Relaxed surfaces of SiCd14Te16 (I-42m)

Miller indices refer to the conventional cell with roughly a = 12.8 Å, c = 12.8 Å. A slab's termination, or an adsorbate's site, needn't be the most stable one. Unless it was free, the lattice is the bulk crystal's, which may come from another functional.

A (110) slab (28 Cd, 2 Si and 32 Te atoms), relaxed in r2SCAN+rVV10 with the first 31 atoms held:
62
Lattice="11.1333 0 0 -3.7197 10.4935 0 0 0 30.4501" pbc="T T F"
Te 2.919 4.132 11.572
Cd 7.427 6.439 11.624
Cd 3.587 9.152 11.624
Te 6.551 9.273 11.618
Te 6.444 1.302 11.794
Te -0.925 6.509 11.794
Cd 3.608 1.496 11.892
Cd 0.205 3.9 11.892
Cd 3.681 5.211 14.008
Te 2.788 0.041 14.123
Te -0.892 2.641 14.123
Cd 7.42 2.623 14.088
Te 6.494 5.288 14.052
Cd -0.006 7.87 14.088
Te 2.814 7.888 14.052
Cd 7.388 10.457 14.167
Cd 7.315 6.743 16.283
Cd 3.912 9.147 16.283
Te 6.501 1.262 16.381
Te -0.983 6.549 16.381
Cd 3.721 1.192 16.551
Cd -0.12 3.905 16.551
Te 2.845 4.026 16.557
Te 6.626 9.379 16.603
Te 10.262 2.286 18.634
Cd 7.511 2.614 18.634
Si 3.707 5.247 18.634
Te 6.265 5.269 18.634
Te 2.873 7.666 18.634
Cd -0.046 7.952 18.634
Te -1.274 10.436 18.634
Te 2.773 3.925 6.514
Te 6.487 1.396 7.029
Te -0.852 6.58 7.029
Te 6.677 9.451 7.475
Cd 3.786 1.768 7.697
Cd 0.401 4.16 7.697
Cd 7.77 6.789 8.039
Cd 3.803 9.592 8.039
Cd 7.239 2.661 9.412
Cd 0.089 7.712 9.412
Te 6.113 5.219 9.5
Te 2.877 7.505 9.5
Si 0.033 0.047 9.578
Te 10.239 2.441 9.612
Te -1.12 10.466 9.612
Te 6.515 9.221 20.498
Te 2.819 3.991 20.652
Cd 3.66 1.104 20.832
Cd -0.182 3.818 20.832
Te 6.476 1.203 20.863
Te -1.03 6.506 20.863
Cd 7.269 6.666 21.192
Cd 3.854 9.079 21.192
Cd 0.216 0.306 22.427
Cd 7.751 2.942 22.604
Cd 3.994 5.653 22.612
Cd 0.183 8.288 22.604
Te 2.836 0.223 23.369
Te -0.737 2.748 23.369
Te 6.558 5.277 23.507
Te 2.783 7.944 23.507

A (101) slab (28 Cd, 2 Si and 32 Te atoms), relaxed in r2SCAN+rVV10 with the first 31 atoms held:
62
Lattice="11.1333 0 0 3.7068 10.4981 0 0 0 30.6275" pbc="T T F"
Cd 3.621 2.793 11.663
Si 0.013 0.009 11.784
Te 2.572 0.02 11.765
Te 6.457 2.611 11.782
Cd 7.433 5.258 11.784
Te 10.254 5.298 11.786
Te 13.991 8.098 11.803
Cd 11.027 8.032 11.905
Te 10.284 1.198 13.879
Cd 7.32 1.143 13.988
Te 2.801 3.998 14.038
Cd 11.121 3.998 14.128
Te 6.514 6.564 14.11
Cd 7.524 9.191 14.065
Cd 3.734 6.676 14.255
Te 10.275 9.028 14.348
Cd 3.726 2.636 16.329
Te 6.547 2.615 16.296
Cd 7.644 5.176 16.32
Te 10.359 5.569 16.279
Cd 3.734 10.285 16.338
Te 13.592 7.856 16.379
Te 6.514 10.467 16.362
Te 10.359 9.087 18.309
Cd 11.047 3.974 18.402
Te 10.227 1.315 18.548
Cd 3.687 6.615 18.53
Cd 7.414 1.238 18.593
Te 2.75 3.962 18.619
Cd 7.644 9.248 18.67
Te 6.605 6.472 18.778
Te 6.553 2.454 6.968
Te 2.796 7.815 6.973
Te 2.874 0.433 7.097
Te 10.334 5.031 7.06
Cd 4.102 10.093 7.732
Cd 7.677 4.772 7.783
Cd 11.333 7.469 7.847
Cd 7.282 9.293 9.138
Te 2.952 3.809 9.208
Cd 7.277 1.404 9.345
Cd 3.637 6.501 9.298
Cd 11.341 4.023 9.476
Te 6.468 6.62 9.517
Te 10.09 9.235 9.587
Te 10.245 1.242 9.776
Te 10.099 5.366 20.814
Cd 11.01 8.203 20.835
Te 2.78 0.056 20.901
Te 6.487 2.766 20.869
Si 7.485 5.218 20.854
Te 13.875 7.933 20.879
Cd 11.066 0.12 20.956
Cd 3.575 2.774 21.008
Cd 3.952 6.143 22.529
Cd 11.328 3.645 22.622
Cd 7.797 8.822 22.55
Cd 7.712 1.013 22.664
Te 6.73 6.256 23.089
Te 10.365 9.077 23.448
Te 10.329 1.226 23.457
Te 2.821 3.844 23.499
